Relaxed structures: Co3Ba on amorphous Al2O3

The learned potential PET-MAD made the oxide and the electrode by melting and quenching. DFT then relaxed the atoms toward forces of 0.1 eV/Å.

A periodic stack of oxide and electrode (Al58Ba13Co37O87), relaxed in r2SCAN:
195
Lattice="10.5 0 0 0 10.5 0 0 0 27.0504" pbc="T T T"
O 1.596 2.049 0.114
Al 2.976 5.926 0.307
O 6.41 3.378 0.506
Al 0.54 0.521 0.588
Al 5.993 1.68 0.621
O 9.164 4.285 0.561
O 4.22 1.341 0.749
O 3.665 4.162 0.682
O 6.403 5.863 0.674
Al 3.714 10.101 0.837
O 1.886 9.85 0.929
Al 3.04 2.61 1.142
O 1.221 5.978 1.052
Al 1.24 7.911 1.148
Al 5.777 7.512 1.237
Al 7.527 4.642 1.339
O 9.887 8.187 1.34
Al 10.289 5.185 1.645
O 4.115 6.707 1.619
O 5.09 9.326 1.648
O 10.341 1.139 2.091
O 6.481 1.204 2.249
O 8.848 6.026 2.363
O 2.528 2.396 2.835
O 6.731 7.706 2.763
O 1.969 7.799 2.817
Al 8.623 7.916 2.792
O 8.262 9.727 2.822
Al 6.446 9.927 2.755
O 0.429 4.102 2.861
Al 0.737 2.377 3.009
O 7.502 4.026 3.002
Al 3.375 6.623 3.245
Al 6.786 2.482 3.492
Al 9.398 0.454 3.603
O 2.85 5.02 3.809
Al 8.222 5.436 4.045
O 5.192 2.89 4.222
O 8.073 1.578 4.346
Al 3.297 3.244 4.291
Al 1.179 8.362 4.275
O 5.87 9.588 4.367
O 0.146 1.622 4.455
Al 0.992 4.945 4.457
O 8.661 7.317 4.486
O 10.372 9.554 4.45
O 4.33 7.328 4.62
Al 6.154 7.612 4.567
O 9.672 4.833 4.916
O 6.653 5.859 4.93
O 1.052 6.715 5.022
O 2.395 9.124 5.281
O 1.722 3.526 5.378
O 3.535 1.679 5.588
Al 0.712 2.175 6.026
Al 5.149 2.394 5.984
Al 2.903 0.131 6.114
Al 3.59 8.016 6.143
Al 6.033 9.937 6.085
Al 8.178 1.851 6.187
O 6.878 8.354 6.238
O 7.587 3.597 6.308
Al 8.423 7.486 6.255
Al 10.279 9.92 6.261
O 6.345 1.163 6.436
O 8.834 0.25 6.627
Al 9.297 4.488 6.622
Al 6.467 5.023 6.6
O 1.211 0.525 6.652
O 4.966 3.952 6.734
O 4.337 9.614 6.714
O 9.794 2.757 6.85
Al 0.812 6.891 6.816
O 10.037 8.2 6.835
O 8.2 5.925 7.087
O 2.462 7.288 7.304
O 0.282 5.343 7.42
Ba 3.072 4.801 8.193
Ba 9.471 5.529 9.871
Ba 2.839 9.228 9.914
Ba 8.335 9.633 10.122
Ba 5.506 2.325 10.926
Ba 5.552 6.528 11.366
Ba 0.482 2.109 11.599
Co 0.282 7.975 11.568
Co 2.172 7.008 12.431
Co 8.911 7.152 12.583
Co 5.608 9.983 12.732
Co 2.789 4.725 12.766
Co 3.515 0.49 12.92
Co 8.184 4.962 12.872
Co 0.274 5.481 12.852
Co 1.63 9.556 12.92
Co 9.701 9.605 12.874
Co 3.781 8.67 13.035
Co 7.381 8.689 13.191
Co 7.866 0.536 13.318
Co 7.58 2.829 13.49
Co 5.577 4.215 13.538
Co 3.63 2.666 13.704
Co 5.663 1.471 13.916
Co 0.299 7.67 14.021
Co 1.63 1.148 14.151
Co 3.757 6.395 14.212
Co 1.411 3.433 14.288
Co 9.635 3.833 14.288
Co 7.213 6.532 14.301
Co 9.803 1.549 14.496
Co 5.467 8.067 14.524
Co 1.509 5.772 14.849
Co 2.345 8.102 14.801
Co 0.288 9.927 14.911
Co 9.403 6.068 15.019
Co 8.783 8.452 14.96
Co 6.689 10.07 15.141
Co 3.421 4.286 15.284
Co 7.568 4.421 15.416
Co 5.465 5.59 15.466
Co 7.598 1.975 15.649
Co 5.513 3.157 15.657
Co 8.763 0.02 15.996
Ba 3.77 0.248 16.221
Ba 0.094 3.209 17.218
Ba 6.942 7.406 17.543
Ba 0.352 8.686 17.701
Ba 3.234 5.965 17.769
O 4.599 7.769 18.778
Ba 7.341 1.352 19.141
O 1.647 10.178 20.002
O 0.215 2.345 20.054
O 9.477 9.991 20.27
Al 0.757 6.456 20.376
Al 4.902 7.322 20.384
O 6.55 6.568 20.477
Al 0.272 0.658 20.553
O 6.32 3.218 20.733
O 4.291 5.591 20.775
O 1.448 4.927 21.109
Al 2.593 9.196 21.052
O 9.556 6.974 21.17
Al 5.905 4.829 21.312
Al 0.801 3.26 21.439
O 4.362 8.754 21.411
O 1.913 7.574 21.464
Al 9.489 8.767 21.494
O 6.885 0.668 21.716
Al 7.82 6.813 21.662
Al 3.19 4.567 21.77
O 2.495 2.893 21.982
Al 6.081 2.193 22.226
O 7.847 8.515 22.202
O 0.018 1.112 22.372
O 7.153 5.474 22.585
O 2.577 10.206 22.551
O 4.892 3.923 22.676
O 10.207 3.626 22.822
O 10.46 9.085 22.914
O 4.668 1.131 22.975
Al 4.318 9.691 23.024
Al 7.247 10.01 22.952
Al 2.335 7.043 23.116
Al 3.196 2.005 23.347
Al 9.177 2.029 23.348
O 7.513 2.802 23.265
O 3.095 5.505 23.285
Al 1.05 10.487 23.466
Al 0.01 4.983 23.949
O 0.726 6.619 23.871
O 3.414 8.201 23.946
O 8.427 0.335 24
Al 7.333 4.422 23.986
O 5.884 9.493 24.026
O 1.758 1.411 24.323
Al 4.284 4.675 24.371
Al 10.488 8.168 24.439
O 8.875 4.903 24.75
O 3.381 3.165 24.769
O 1.235 9.364 24.977
O 5.969 4.465 25.082
O 9.284 2.258 25.287
O 0.723 4.115 25.398
Al 1.823 2.718 25.499
O 9.243 7.884 25.526
Al 2.79 8.689 25.521
Al 8.411 0.792 25.707
Al 5.948 9.56 25.838
O 4.041 5.691 25.911
Al 9.55 3.828 25.993
O 4.173 9.596 26.205
O 6.704 0.685 26.331
Al 5.334 4.702 26.803
O 2.33 7.583 26.777
O 9.499 10.408 26.805
O 6.935 8.523 26.99
Al 8.817 8.672 26.971

A periodic stack of oxide and electrode (Al58Ba13Co37O87), relaxed in r2SCAN:
195
Lattice="10.5 0 0 0 10.5 0 0 0 26.4351" pbc="T T T"
O 4.557 2.058 0.054
O 10.161 7.072 0.086
O 5.751 9.986 0.142
O 3.941 4.995 0.203
O 6.729 3.776 0.276
Al 5.727 8.296 0.332
O 0.432 1.292 0.511
Al 0.648 3.053 0.585
Al 5.069 3.698 0.637
O 7.454 7.813 0.68
Al 5.629 0.914 1.037
Al 2.382 4.97 1.07
O 0.49 9.241 1.109
Al 7.892 3.089 1.323
O 9.626 3.601 1.317
O 4.455 7.828 1.395
O 7.356 1.362 1.587
O 2.169 3.283 1.621
Al 0.256 7.579 1.832
O 1.577 6.291 1.914
Al 0.76 0.258 1.959
Al 7.617 7.414 2.415
O 4.692 1.069 2.543
O 4.845 3.725 2.451
O 9.19 6.591 2.465
O 2.273 0.679 2.711
Al 9.427 4.815 2.695
Al 8.064 0.263 2.817
Al 3.283 2.405 2.75
O 7.776 4.114 2.828
O 6.176 6.459 2.932
O 9.846 0.367 2.998
Al 4.553 7.325 3.026
O 7.533 9.047 3.185
Al 6.156 4.68 3.295
Al 3.727 10.41 3.466
O 0.392 4.705 3.652
O 0.722 7.799 3.737
Al 1.563 6.177 3.767
O 3.454 6.163 3.814
O 4.351 8.825 4.039
O 7.835 0.937 4.414
O 2.683 3.039 4.356
Al 9.877 0.632 4.799
O 10.22 2.36 4.932
O 3.667 0.719 5.002
Al 1.08 3.646 4.977
O 6.325 4.699 5.031
Al 7.563 8.982 5.054
Al 0.232 8.59 5.302
O 9.202 9.51 5.348
O 0.986 10.252 5.448
O 1.737 5.553 5.497
O 7.363 7.362 5.502
Al 3.517 5.779 5.619
Al 3.686 2.428 5.777
Al 6.905 1.202 5.864
Al 4.657 8.796 5.881
O 9.032 5.025 6.023
O 6.259 9.888 5.96
Al 7.435 5.767 6.075
O 5.491 2.234 6.163
Al 2.472 0.254 6.27
Al 9.338 3.246 6.278
O 4.351 7.119 6.302
O 3.983 4.226 6.375
Al 5.726 3.961 6.538
O 0.308 7.498 6.618
O 0.501 3.791 6.725
O 8.101 2.129 6.792
Al 0.22 5.708 6.895
O 2.604 1.815 7.011
O 3.487 9.525 6.993
O 6.641 5.059 7.513
Ba 2.245 7.866 8.658
Ba 5.352 0.139 8.874
Ba 1.971 3.507 8.951
Ba 8.929 7.873 9.797
Ba 5.681 5.407 9.971
Co 4.147 1.81 10.93
Co 1.662 1.334 10.987
Ba 8.729 2.228 11.008
Co 3.313 10.072 11.05
Co 0.867 9.727 11.223
Co 5.067 8.545 11.641
Co 2.605 8.01 11.805
Co 2.818 5.635 12.104
Co 7.197 9.374 12.128
Co 0.551 5.353 12.202
Co 5.365 0.364 12.321
Co 3.534 3.481 12.27
Co 8.81 5.906 12.299
Co 0.258 7.703 12.315
Co 5.751 2.68 12.494
Co 1.21 3.161 12.48
Co 6.642 6.89 12.651
Co 9.485 9.776 12.658
Co 5.126 5.055 12.826
Co 2.89 1.133 12.854
Co 0.439 0.977 13.146
Co 7.296 4.413 13.203
Co 4.343 7.163 13.364
Co 8.605 7.889 13.465
Co 3.599 9.456 13.504
Co 1.337 9.389 13.653
Co 9.651 4.163 13.815
Co 2.002 7.026 13.855
Co 4.552 1.249 14.432
Co 10.272 6.471 14.39
Co 2.86 2.917 14.503
Co 1.346 4.755 14.464
Co 5.234 3.497 14.623
Co 3.564 5.206 14.589
Ba 7.924 1.704 14.832
Co 0.589 2.508 14.827
Co 8.077 5.93 14.841
Co 2.206 0.639 15.006
Co 5.802 5.794 15
Ba 6.231 9.074 15.06
Ba 10.052 9.205 16.107
Ba 2.974 7.792 16.464
Ba 3.843 2.939 17.377
Ba 10.141 4.261 17.358
Ba 6.747 7.108 18.283
O 3.705 7.398 19.126
O 8.822 2.817 19.334
O 2.036 4.768 19.337
O 5.444 9.824 19.265
O 0.915 7.38 19.59
Al 2.441 6.389 19.813
O 0.856 2.128 19.928
O 5.938 2.345 19.86
O 6.926 5.168 19.871
Al 9.586 6.59 19.881
Al 4.119 8.92 19.922
O 2.547 9.87 19.927
Al 7.395 3.478 19.975
Al 6.235 0.567 20.184
O 8.575 8.052 20.165
Al 1.024 8.991 20.247
O 10.334 10.289 20.159
Al 9.642 1.606 20.319
O 3.236 2.282 20.355
O 7.966 0.527 20.454
Al 1.834 3.507 20.485
Al 2.062 0.952 20.562
Al 8.825 9.567 20.905
Al 4.691 2.986 20.999
O 4.566 4.716 21.04
Al 6.206 5.18 21.479
O 2.482 6.482 21.625
O 4.492 8.432 21.568
O 9.857 6.172 21.713
O 5.493 0.452 21.818
O 7.196 3.62 21.831
O 0.889 8.6 21.964
O 9.776 2.177 22.073
O 1.588 0.67 22.24
O 1.776 3.562 22.279
Al 0.892 6.878 22.3
Al 3.984 6.909 22.537
O 5.86 6.458 22.649
O 9.14 9.771 22.65
O 4.657 2.877 22.813
Al 8.391 2.846 22.963
Al 4.88 9.55 22.96
Al 0.42 9.958 23.076
Al 5.675 1.516 23.247
Al 0.918 2.101 23.163
Al 3.189 3.769 23.407
Al 9.305 5.743 23.413
O 6.578 9.104 23.63
O 7.413 1.432 23.689
O 3.646 5.461 23.823
O 3.719 8.319 23.816
O 8.999 4.141 23.905
O 0.479 6.235 23.897
Al 6.615 7.347 23.961
Al 8.031 10.206 23.971
O 4.562 0.467 24.113
O 0.126 0.906 24.263
O 8.293 6.976 24.37
O 2.453 2.493 24.457
O 0.848 8.999 24.545
Al 2.515 8.766 25.059
Al 3.45 1.221 25.283
Al 3.992 6.244 25.385
O 5.528 7.133 25.37
O 8.929 9.652 25.439
Al 0.876 6.252 25.576
Al 0.331 10.356 25.747
O 2.454 7.095 25.752
O 2.492 10.357 25.821
Al 8.766 7.925 25.885
O 1.164 4.623 26.212

A periodic stack of oxide and electrode (Al58Ba13Co37O87), relaxed in r2SCAN:
195
Lattice="10.5 0 0 0 10.5 0 0 0 27.0932" pbc="T T T"
Al 3.56 1.367 0.03
O 4.44 2.934 0.106
Al 8.904 5.126 0.256
Al 1.71 5.431 0.327
O 5.462 7.608 0.254
O 4.771 10.454 0.352
Al 6.255 3.342 0.478
Al 4.156 8.825 0.48
O 6.835 1.642 0.566
Al 9.579 9.695 0.744
O 9.671 0.965 0.775
O 8.087 3.688 0.848
O 8.044 6.484 0.814
Al 6.484 10.466 0.756
O 0.09 4.832 0.85
O 0.985 9.711 0.929
O 1.869 7.069 1.04
Al 1.031 1.027 1.222
Al 8.417 2.032 1.398
O 5.611 4.911 1.404
Al 6.47 6.552 1.42
O 2.869 1.276 1.805
O 2.367 4.49 1.799
O 3.667 8.78 2.179
Al 4.067 4.647 2.278
O 9.2 9.043 2.325
Al 0.722 4.015 2.408
O 6.414 9.697 2.387
O 0.436 2.271 2.483
Al 2.626 7.395 2.612
O 7.806 1.778 2.96
O 3.941 6.251 3.078
O 6.616 7.246 3.097
Al 3.469 1.849 3.337
Al 4.879 9.511 3.273
Al 7.757 8.791 3.39
O 4.378 3.403 3.506
Al 10.492 8.81 3.556
O 1.362 7.609 3.825
O 0.782 10.312 3.834
O 4.792 0.707 3.861
O 0.383 4.458 4.028
Al 6.721 1.196 4.117
Al 0.475 1.487 4.162
Al 5.257 6.814 4.194
O 2.159 2.192 4.535
O 9.101 8.069 4.478
O 4.721 8.422 4.645
O 7.495 10.149 4.689
O 5.785 5.375 5.122
Al 5.187 3.646 5.178
O 9.671 1.527 5.314
O 6.485 2.489 5.294
Al 1.506 6.963 5.548
Al 10.227 4.593 5.624
Al 2.344 3.731 5.666
O 2.463 5.517 5.653
O 8.54 4.259 5.816
Al 8.697 0.216 5.942
O 10.399 6.34 6.134
Al 9.112 7.614 6.173
Ba 3.325 10.299 6.21
O 3.905 3.222 6.274
Al 7.181 5.306 6.286
O 1.638 8.367 6.609
O 0.852 3.552 6.651
Al 7.884 2.817 6.825
O 7.675 6.876 6.804
O 9.437 9.28 6.81
O 7.69 1.06 7.119
O 1.119 0.62 7.247
O 6.642 4.095 7.44
Al 0.604 9.446 7.74
Al 0.361 2.134 7.873
Ba 4.998 2.492 8.707
Ba 1.5 5.715 8.756
Ba 7.836 9.924 9.103
Co 9.186 2.852 9.45
Ba 7.037 5.959 9.636
Co 0.536 8.649 10.115
Co 0.295 0.468 10.153
Co 0.714 2.756 10.648
Co 2.984 3.423 10.907
Ba 4.287 9.26 10.938
Co 9.677 4.608 10.967
Co 2.313 1.137 11.323
Co 8.913 1.406 11.31
Co 7.68 3.445 11.338
Co 9.912 6.928 11.263
Co 3.573 5.625 11.436
Co 5.338 3.867 11.592
Co 9.528 9.482 11.727
Co 6.456 1.516 11.777
Co 1.7 7.126 11.854
Co 1.415 4.798 12.105
Co 1.375 9.514 12.091
Co 4.226 1.958 12.497
Co 7.435 9.989 12.546
Co 0.238 1.001 12.663
Co 8.35 7.722 12.836
Co 10.021 3.327 12.875
Co 8.041 5.193 12.884
Co 1.882 2.662 13.133
Co 3.709 4.147 13.264
Co 10.183 5.783 13.319
Co 0.171 8.038 13.445
Co 8.198 1.588 13.536
Co 6.433 3.509 13.621
Co 5.781 0.854 13.905
Ba 5.325 6.795 13.919
Co 9.63 9.996 14.085
Co 10.419 1.981 14.758
Co 8.613 3.609 14.755
Ba 2.671 10.454 14.751
Co 4.603 2.788 14.885
Co 7.39 9.945 14.854
Co 6.819 2.135 15.56
Ba 1.598 4.572 15.625
Co 8.77 0.982 15.881
Ba 8.845 7.136 16.036
Ba 6.178 4.471 17.861
Ba 6.391 0.066 17.983
Ba 0.396 0.6 18.46
O 8.877 5.76 18.791
O 0.225 8.328 19.647
O 10.147 2.802 19.654
O 4.023 3.879 19.74
Al 9.541 4.431 19.792
Al 9.617 7.002 19.815
O 2.424 1.153 20.128
O 8.572 0.52 20.151
O 6.028 5.968 20.205
O 0.212 5.595 20.475
Al 3.029 2.727 20.607
O 8.207 8.012 20.57
Al 8.989 2.109 20.797
Al 4.69 5.06 20.842
O 8.194 3.767 20.897
Al 3.54 0.21 21.242
Al 6.805 7.105 21.248
Al 0.975 8.572 21.204
O 2.66 9.044 21.164
O 3.404 6.235 21.332
Al 8.571 9.657 21.254
Al 1.695 5.599 21.57
O 2.067 3.819 21.695
O 3.933 1.922 21.945
O 10.197 9.52 22.05
O 5.565 4.091 22.117
Al 3.684 7.875 22.12
O 5.519 8.03 22.055
O 1.058 7.146 22.264
Al 7.315 4.419 22.353
O 9.304 1.872 22.527
O 7.66 6.18 22.506
O 7.393 10.06 22.527
O 4.131 10.053 22.884
Al 5.103 2.603 23.068
Al 5.804 9.503 23.092
Al 2.411 3.638 23.455
O 10.106 4.91 23.492
Al 8.084 1.04 23.731
O 6.436 1.694 23.689
Al 9.988 3.108 23.719
O 2.159 5.376 23.661
O 3.18 7.843 23.83
Al 10.278 9.315 23.82
Al 0.62 6.379 23.916
O 9.752 7.567 24.049
O 1.175 2.528 24.093
Al 8.488 6.228 24.137
O 3.969 3.368 24.241
O 1.25 10.025 24.457
Al 3.512 9.504 24.625
O 8.871 10.096 24.568
O 5.373 9.016 24.795
O 8.798 2.406 24.867
Al 7.64 3.754 24.883
Al 3.01 6.41 24.954
Al 1.702 1.114 25.118
O 4.777 6.051 25.107
O 7.439 7.42 25.069
O 3.417 0.702 25.315
Al 5.755 7.434 25.538
O 8.68 5.105 25.577
O 1.295 6.798 25.597
Al 8.445 8.736 25.698
Al 4.463 4.212 25.777
O 6.238 3.93 25.89
O 2.918 5.007 26.242
O 3.001 8.655 26.276
O 9.989 8.513 26.526
O 1.689 1.672 26.779
Al 1.268 8.291 26.836
O 7.786 9.588 27.086
